Relaxed structures: amorphous Si61Bi39 oxide

A learned potential made each cell by melting and quenching, and DFT then relaxed it at 0 K.

A cell of the glass, with its volume free (Bi14O65Si22), relaxed in r2SCAN+rVV10:
101
Lattice="11.5341 0 0 0 11.5341 0 0 0 11.5341" pbc="T T T"
O 1.565 3.199 0.037
Si 5.799 3.014 0.094
Bi 5.039 9.565 0.059
O 4.192 2.594 0.17
O 3.639 11.088 0.447
O 3.268 8.099 0.726
O 0.579 8.536 0.745
Bi 4.272 5.834 0.84
O 0.191 4.991 1.435
O 5.855 7.094 1.366
O 6.247 2.37 1.52
Bi 7.911 0.388 1.555
Si 1.985 8.472 1.616
Si 2.895 11.373 1.843
O 1.984 1.143 1.872
O 9.219 2.187 1.867
Bi 0.521 2.772 2.106
O 2.201 9.939 2.339
O 9.291 10.417 2.337
O 1.704 7.324 2.713
O 5.623 9.383 2.727
O 4.617 4.774 2.752
Bi 11.247 6.573 2.844
Si 5.956 7.818 2.824
Bi 4.474 2.374 2.916
O 4.042 0.066 3.048
O 2.061 3.672 3.248
Si 8.86 2.797 3.308
O 7.667 3.901 3.45
O 7.376 7.428 3.491
O 4.758 7.169 3.808
Si 9.753 10.052 3.814
O 10.218 3.358 3.998
O 11.288 10.543 4.059
O 8.271 1.493 4.162
Si 4.598 5.595 4.169
O 9.656 8.454 4.171
Bi 3.859 9.89 4.375
O 0.488 5.514 4.458
Si 1.771 4.553 4.591
O 5.667 2.596 4.651
Si 8.459 7.445 4.686
Si 6.757 3.79 4.824
O 9.243 6.05 4.834
O 3.211 5.264 4.963
O 8.842 10.68 5.019
O 5.873 5.16 5.069
O 2.183 11.105 5.14
Si 0.772 10.381 5.311
Si 8.488 0.635 5.51
O 0.998 8.764 5.523
O 1.317 3.508 5.741
O 7.816 3.65 6.041
Bi 9.853 4.363 5.963
O 7.734 7.907 6.048
O 4.871 10.814 5.995
O 9.719 1.302 6.357
O 7.222 0.493 6.49
O 0.049 10.965 6.66
O 1.572 6.496 6.924
Si 1.201 8.045 6.967
Si 6.045 11.045 7.037
O 3.067 2.23 7.181
Si 1.609 2.925 7.224
Si 10.874 0.701 7.34
O 0.43 1.869 7.593
Si 7.4 8.204 7.607
O 2.456 8.845 7.68
O 6.72 9.693 7.658
O 11.358 8.308 7.79
Bi 3.216 0.336 8.142
Bi 3.117 5.505 8.054
O 8.902 4.746 8.241
O 5.377 0.365 8.287
O 1.442 4.16 8.267
O 6.498 7.041 8.274
O 8.799 8.31 8.423
O 10.259 0.337 8.787
Si 10.286 8.076 8.955
Bi 6.819 5.038 9.072
Si 2.813 8.632 9.279
O 10.527 6.539 9.487
Bi 7.41 0.634 9.64
O 2.848 7.018 9.564
O 4.149 9.465 9.582
Si 9.577 5.207 9.661
O 2.628 1.56 9.804
O 1.564 9.356 10.022
O 3.275 4.338 10.061
O 10.507 9.036 10.232
O 6.625 2.517 10.317
O 10.599 4.128 10.316
O 8.248 5.572 10.516
Bi 10.919 1.233 10.609
Si 2.944 2.861 10.683
Bi 0.854 5.152 10.9
Si 0.303 9.538 11.008
O 8.973 0.666 11.205
O 6.549 11.175 11.229
O 5.824 4.642 11.437
O 0.177 11.053 11.492

A cell of the glass, with its volume free (Bi14O65Si22), relaxed in r2SCAN+rVV10:
101
Lattice="11.3269 0 0 0 11.3269 0 0 0 11.3269" pbc="T T T"
O 5.278 9.721 0.051
O 5.998 1.33 0.175
O 6.214 7.329 0.249
O 9.708 2.091 0.252
Bi 3.496 4.776 0.315
O 0.522 8.547 0.366
Bi 1.001 1.723 0.678
O 9.004 4.689 0.674
O 3.147 1.781 0.834
O 7.685 9.471 0.795
Si 5.864 2.717 0.943
O 10.4 10.835 1.239
O 0.965 3.778 1.288
Si 10.943 9.329 1.449
Bi 8.56 0.776 1.512
O 7.383 2.949 1.533
O 4.308 6.181 1.723
Si 4.83 9.875 1.665
O 3.213 10.116 1.689
Si 5.869 6.907 1.785
O 9.737 8.216 1.775
Si 7.923 4.474 1.867
O 6.597 5.353 1.993
Bi 2.547 8.004 2.111
Si 8.222 8.726 2.144
O 4.977 2.903 2.308
O 5 8.367 2.317
O 0.793 6.105 2.438
O 5.497 11.113 2.413
O 7.293 7.516 2.591
O 1.239 1.141 2.715
Si 0.952 4.512 2.75
O 0.531 9.392 2.815
Bi 3.672 1.055 2.909
O 9.66 1.768 3.1
O 8.581 4.273 3.322
O 8.454 9.883 3.28
O 2.293 4.153 3.58
O 11.079 3.961 3.688
Si 9.685 3.193 3.88
Bi 0.148 11.213 3.967
O 2.741 8.239 4.189
Bi 5.819 3.733 4.276
Bi 10.75 7.143 4.469
O 6.645 1.729 4.592
O 4.01 2.658 4.844
O 6.629 8.989 4.891
Si 8.085 9.621 4.905
O 2.104 10.807 4.855
Si 3.07 4.039 5.018
O 4.218 5.174 5.08
Si 2.066 9.222 5.268
O 9.436 2.916 5.438
O 9.389 5.905 5.51
O 9.296 8.741 5.503
O 0.961 6.176 5.599
O 0.46 8.985 5.582
O 8.142 11.093 5.612
Bi 5.26 7.667 5.763
Si 6.984 0.891 5.91
O 6.712 6.112 6.141
O 2.199 3.722 6.344
O 5.681 0.13 6.526
Si 8.25 5.968 6.614
O 2.873 8.816 6.619
Si 8.854 2.954 6.94
O 7.618 1.911 7.047
Si 0.947 6.042 7.198
O 8.253 4.435 7.318
Bi 2.628 1.97 7.503
O 5.626 8.893 7.483
Bi 10.656 9.116 7.538
O 0.077 4.783 7.735
O 8.563 7.133 7.728
Si 5.406 10.45 7.792
O 10.075 2.539 7.921
O 2.44 6.03 7.88
O 0.242 7.327 7.918
Si 2.638 9.419 8.123
O 3.749 10.634 8.15
O 1.181 10.076 8.264
Si 11.187 3.492 8.647
O 4.172 2.36 8.891
O 1.199 2.654 8.991
Bi 6.304 4.301 9.149
O 6.062 11.088 9.114
O 3.038 8.26 9.192
Si 2.875 6.637 9.319
Si 8.249 7.235 9.332
O 7.317 8.573 9.633
O 4.202 5.841 9.847
O 7.517 5.884 9.774
O 7.901 3.167 9.978
O 10.502 4.042 10.041
O 9.666 7.561 10.041
Bi 4.422 0.612 10.254
O 1.82 6.265 10.53
Si 9.2 3.459 10.857
Si 6.605 8.805 11.05
O 5.477 3.906 11.215
Bi 11.083 6.528 11.299

A cell of the glass, with its volume free (Bi14O65Si22), relaxed in r2SCAN+rVV10:
101
Lattice="11.5711 0 0 0 11.5711 0 0 0 11.5711" pbc="T T T"
Si 5.68 6.8 0.208
Bi 6.269 3.587 0.258
O 4.967 5.351 0.332
O 11.38 6.873 0.496
O 8.176 1.701 0.6
O 2.458 3.008 0.557
Si 9.524 9.751 0.745
O 6.179 11.492 0.665
O 4.768 7.948 0.915
Bi 9.665 3.269 1.035
O 7.106 6.794 0.953
O 3.074 9.948 1.049
O 11.116 10.104 0.953
Si 3.218 8.359 1.055
Bi 2.4 5.013 1.196
Si 7.545 0.451 1.424
O 9.383 8.333 1.549
O 8.591 10.797 1.579
Bi 4.323 0.247 1.778
Si 10.379 7.079 1.761
O 5.02 2.493 1.885
O 9.403 5.769 1.929
O 1.458 0.353 2.024
O 7.219 4.357 2.031
Si 7.742 5.889 2.156
O 0.725 4.578 2.398
O 2.684 7.636 2.434
Bi 0.717 9.943 2.752
O 7.045 0.956 2.901
O 3.695 4.658 2.882
Si 4.23 3.151 3.13
O 11.247 7.289 3.121
O 2.935 2.174 3.341
Si 1.723 1.153 3.405
O 7.496 6.668 3.53
O 9.409 1.345 3.676
Bi 6.412 8.491 3.806
O 4.603 10.521 3.864
O 0.37 1.8 3.984
Si 3.032 7.556 4.041
O 10.944 10.839 4.055
Si 7.871 1.537 4.205
Bi 0.216 5.499 4.203
O 4.618 7.318 4.28
Si 10.71 0.81 4.446
O 7.874 3.162 4.441
O 2.185 11.508 4.414
O 5.012 3.145 4.548
O 2.114 6.413 4.731
O 2.572 8.989 4.674
Si 3.34 10.438 4.85
O 7.418 0.747 5.509
Bi 4.634 5.009 5.519
Si 7.807 4.12 5.747
O 6.669 5.249 5.656
O 6.849 8.739 5.787
O 10.571 1.022 6.031
O 9.244 4.885 5.989
O 3.556 10.641 6.438
O 11.329 6.245 6.769
O 8.956 7.433 6.788
Bi 5.917 1.639 6.881
O 7.498 3.161 7.044
Si 9.734 6.046 7.069
Si 7.545 8.181 7.137
O 1.379 0.46 7.152
O 4.574 3.589 7.27
Si 11.337 0.567 7.374
O 2.233 4.713 7.699
Si 2.727 11.304 7.701
Bi 1.528 6.696 7.842
O 6.533 7.058 7.774
O 10.737 10.755 7.949
O 7.754 9.403 8.171
O 3.841 0.774 8.302
O 11.042 1.839 8.393
Si 3.655 4.319 8.387
O 9.481 5.535 8.576
O 4.362 5.794 8.646
O 6.555 1.02 8.916
O 2.413 10.243 8.871
Si 5.934 6.2 8.986
Bi 8.572 3.756 9.15
Bi 8.914 10.904 9.109
O 6.672 4.811 9.367
O 3.565 3.441 9.751
O 0.962 6.168 9.803
Bi 5.084 11.369 9.771
O 1.529 1.725 10.032
Si 11.459 1.778 9.975
O 0.249 8.711 10.086
O 5.863 7.236 10.24
O 10.975 0.318 10.487
Si 2.863 2.343 10.729
Bi 1.134 10.543 10.713
O 10.771 2.997 10.758
Si 0.745 7.386 10.838
O 9.073 9.63 10.79
O 3.903 1.104 11.09
O 8.416 4.282 11.27
O 2.242 7.736 11.486

A cell of the glass, with its volume free (Bi14O65Si22), relaxed in r2SCAN+rVV10:
101
Lattice="11.5814 0 0 0 11.5814 0 0 0 11.5814" pbc="T T T"
O 11.112 6.038 0.027
Si 3.656 3.44 0.055
Si 1.27 11.203 0.147
O 6.353 1.274 0.281
O 2.084 3.142 0.277
O 2.191 7.495 0.317
O 9.613 8.225 0.328
O 7.12 8.811 0.383
Bi 9.814 3.97 0.635
O 9.018 10.829 0.793
Si 8.548 9.294 0.992
O 0.886 0.902 1.076
Si 10.577 7.158 1.078
O 1.679 10 1.167
O 7.171 5.647 1.283
Si 1.223 2.422 1.482
O 4.426 3.33 1.499
Si 1.647 8.427 1.521
O 11.462 3.283 1.739
O 0.109 8.013 1.843
Bi 5.481 1.537 2.185
O 9.806 6.286 2.198
O 7.355 2.429 2.512
Bi 6.49 7.238 2.543
O 8.401 9.013 2.603
O 2.043 2.391 2.88
O 2.389 8.224 2.969
O 9.184 4.153 3.369
O 1.708 5.691 3.55
Si 9.262 5.776 3.625
Si 8.25 2.865 3.778
Bi 3.141 4.019 3.82
O 5.138 6.127 3.814
Bi 8.74 10.793 3.895
O 7.854 6.457 3.963
Si 2.033 7.14 4.148
O 9.296 1.693 4.187
O 4.8 2.503 4.344
Bi 11.284 2.536 4.682
O 10.275 6.034 4.834
O 7.303 3.342 5.003
O 10.378 10.054 4.985
O 0.802 7.578 5.14
O 6.507 0.893 5.21
O 3.278 7.212 5.22
O 7.164 10.015 5.194
Si 4.78 6.56 5.337
Bi 2.667 0.06 5.409
Si 6.018 2.438 5.393
O 1.993 3.084 5.544
O 0.162 0.669 5.646
O 4.569 10.671 5.836
Si 11.286 6.684 5.922
Si 6.133 11.042 5.937
O 4.535 5.116 6.105
Si 11.368 10.707 6.125
O 5.698 7.522 6.213
O 1.348 10.087 6.196
O 10.343 3.405 6.399
Bi 7.908 7.633 6.402
O 0.444 5.459 6.72
O 5.624 2.881 6.904
O 10.432 7.612 6.922
Si 2.203 2.687 7.126
O 2.684 1.149 7.19
O 7.88 5.685 7.181
Si 4.728 4.149 7.379
Si 11.314 4.164 7.463
O 6.622 11.324 7.455
O 10.681 10.532 7.584
Bi 2.484 8.339 7.682
O 0.852 3.082 7.937
O 3.285 3.651 7.855
O 8.169 8.495 8.364
Bi 8.395 4.302 8.566
O 10.49 4.697 8.743
O 5.341 4.874 8.696
Bi 10.303 8.761 8.743
O 2.795 9.983 8.837
Si 6.308 0.199 8.963
O 0.871 7.755 8.982
O 4.731 0.084 9.246
O 3.557 6.843 9.214
O 6.705 1.762 9.314
Si 4.566 5.773 9.829
O 7.21 10.826 9.91
Bi 6.33 8.845 10.005
Si 3.66 10.688 10.003
O 8.351 5.54 10.403
Bi 1.43 6.221 10.396
Bi 9.626 0.209 10.55
O 4.42 2.5 10.567
Si 6.041 2.32 10.702
O 5.812 6.352 10.72
O 11.568 10.868 10.809
O 3.692 4.924 10.935
O 4.524 9.659 10.89
O 2.623 11.573 10.902
O 6.626 3.8 11.029
O 9.779 2.237 11.06
Si 7.013 5.365 11.293

A cell of the glass, with its volume free (Bi14O65Si22), relaxed in r2SCAN+rVV10:
101
Lattice="11.5299 0 0 0 11.5299 0 0 0 11.5299" pbc="T T T"
O 1.971 2.479 0.307
Si 10.629 9.141 0.257
O 6.045 4.186 0.442
O 5.034 9.541 0.404
O 1.309 5.565 0.537
O 6.867 1.566 0.703
O 4.526 6.878 0.689
O 0.194 7.982 0.686
Bi 8.358 6.629 0.928
Si 3.863 10.575 0.859
Bi 4.122 4.857 1.006
O 10.466 10.363 1.261
Si 0.374 6.557 1.501
O 2.627 9.707 1.467
O 10.397 5.969 1.673
O 9.294 1.673 1.757
O 8.361 4.345 1.82
O 4.432 0.148 1.937
Bi 10.355 3.453 1.985
Si 7.74 1.332 2.068
Bi 0.703 11.286 2.094
O 7.521 11.413 2.727
O 1.179 6.773 2.866
O 7.115 2.442 3.132
Si 7.42 4.008 3.106
O 6.034 4.842 3.148
O 5.038 7.152 3.425
O 0.454 9.683 3.373
O 5.19 9.815 3.503
Si 4.473 11.295 3.505
O 0.065 1.216 3.567
Bi 2.192 8.6 3.561
O 2.925 11.209 4.029
Si 5.112 5.719 4.215
Si 5.425 8.467 4.332
O 8.378 4.436 4.351
O 5.256 0.767 4.506
Bi 8.541 10.761 4.455
O 3.794 4.924 4.568
O 9.289 1.22 4.842
O 7.001 8.21 4.793
Si 10.908 1.146 5.043
Bi 1.664 3.742 5.416
O 6.089 5.894 5.54
O 4.454 8.343 5.571
O 11.086 11.156 5.713
O 3.196 2.316 5.838
O 1.89 9.365 5.797
O 6.921 10.755 5.831
Si 8.769 4.849 5.851
Si 5.683 0.219 6.019
O 0.339 2.086 5.961
O 8.595 6.453 6.032
Si 7.1 7.1 6.011
Bi 2.377 0.111 6.089
Bi 5.147 3.271 6.236
O 10.226 4.237 6.303
O 4.367 11.008 6.642
O 1.273 6.916 6.722
O 6.076 1.477 6.941
O 7.98 3.986 7.021
Si 1.182 8.518 6.96
O 11.138 8.906 7.093
Si 10.67 10.468 7.13
O 1.939 4.47 7.375
Si 9.473 3.344 7.54
O 6.695 7.664 7.466
O 9.105 10.463 7.47
O 9.532 1.784 7.64
O 3.746 6.584 7.623
Si 2.25 6.028 7.717
Bi 4.568 8.594 7.687
O 4.576 3.729 8.161
O 0.067 11.2 8.249
O 2.043 8.921 8.311
Bi 8.04 0.414 8.702
O 9.919 4.081 8.931
O 6.944 10.066 9.247
O 1.639 6.21 9.271
Bi 8.039 8.37 9.254
O 2.922 1.965 9.466
Si 4.148 3.078 9.536
Si 11.185 11.245 9.822
O 4.149 8.097 9.983
O 9.671 0.129 10.088
O 5.402 2.333 10.252
Bi 2.007 8.086 10.294
O 7.948 3.124 10.426
Si 9.229 4.127 10.401
Bi 1.184 4.156 10.448
O 11.376 9.686 10.396
O 0.8 0.631 10.499
O 3.517 4.303 10.486
O 8.788 5.656 10.677
Si 2.27 1.249 10.813
O 6.678 7.642 10.854
O 3.241 0 11.206
Si 6.572 2.825 11.266
Si 5.153 8.043 11.264
O 10.464 3.649 11.385
O 9.245 8.381 11.438

A cell of the glass, with its volume free (Bi14O65Si22), relaxed in r2SCAN+rVV10:
101
Lattice="11.5499 0 0 0 11.5499 0 0 0 11.5499" pbc="T T T"
Si 10.762 8.345 0.462
Si 9.206 10.709 0.472
Si 10.656 1.679 0.598
Si 1.967 7.428 0.823
O 0.405 0.774 0.897
O 1.371 5.928 0.992
O 0.763 8.511 0.982
Si 6.274 3.173 1.106
O 10.375 5.176 1.078
O 6.358 4.795 1.16
O 7.741 2.525 1.414
O 9.659 7.977 1.512
Bi 4.689 0.334 1.862
O 3.103 7.743 1.915
Si 0.17 5.38 2
O 2.859 1.364 2.056
O 10.182 2.245 2.053
O 9.265 10.824 2.077
O 5.272 2.555 2.249
O 3.021 10.388 2.388
Bi 8.194 6.272 2.517
Si 8.779 2.787 2.646
O 0.731 4.097 2.77
Bi 1.172 0.217 2.874
Bi 2.859 3.385 2.926
O 11.464 6.582 3.08
Si 3.153 8.9 3.052
O 8.718 4.257 3.241
O 7.559 9.112 3.217
Si 8.988 9.855 3.349
O 6.379 6.585 3.668
O 10.361 9.085 3.736
O 5.505 0.054 3.804
O 4.535 8.717 3.824
O 8.343 1.774 3.875
O 1.859 8.687 4.017
Si 10.585 7.498 4.089
O 1.583 2.04 4.169
O 9.158 6.829 4.386
O 4.084 5.255 4.536
O 8.758 10.86 4.648
Bi 6.082 9.765 4.669
O 3.81 2.515 4.786
Si 5.672 5.797 4.812
O 10.708 1.181 4.94
Si 9.138 0.853 4.971
Bi 5.962 2.387 5.078
O 6.479 4.532 5.438
Bi 11.475 3.133 5.5
O 11.447 7.61 5.474
Si 1.437 8.106 5.475
O 2.31 11.539 5.451
Si 2.637 1.633 5.671
O 2.271 6.765 5.813
Si 3.599 5.933 5.981
O 5.044 6.75 6.08
O 8.457 1.192 6.416
O 1.565 2.453 6.613
O 1.651 9.243 6.556
O 3.826 1.209 6.833
O 4.136 10.035 6.819
Si 2.592 10.565 6.786
O 3.447 4.824 7.129
O 5.908 2.649 7.223
O 10.175 3.007 7.294
Bi 8.917 8.153 7.324
O 7.377 6.773 7.645
Si 9.364 1.676 7.745
Bi 7.483 4.593 7.773
Si 4.735 1.796 8.009
Bi 5.362 8.632 7.955
O 10.248 0.394 8.173
O 1.998 11.196 8.156
O 10.196 6.787 8.281
O 3.669 7.541 8.446
Si 4.027 4.458 8.605
O 5.581 4.959 8.733
O 11.267 9.159 8.689
O 5.415 0.662 8.927
O 8.265 2.186 8.853
O 3.891 2.886 8.894
O 1.18 6.838 8.895
O 8.169 9.209 9.027
Si 11.323 7.613 9.112
Bi 0.261 11.129 9.336
Si 2.685 6.842 9.492
O 3.182 5.298 9.715
O 8.033 4.832 10.111
O 5.756 9.018 10.073
Bi 7.04 1.091 10.214
Si 7.351 8.932 10.414
Bi 10.217 4.777 10.531
O 10.913 7.364 10.692
Bi 6.3 5.91 10.83
O 2.676 7.576 10.928
O 10.811 2.796 11.005
O 7.677 7.518 11.137
O 5.895 2.647 11.162
O 10.411 9.831 11.387
O 9.467 0.677 11.503
O 7.773 10.178 11.452
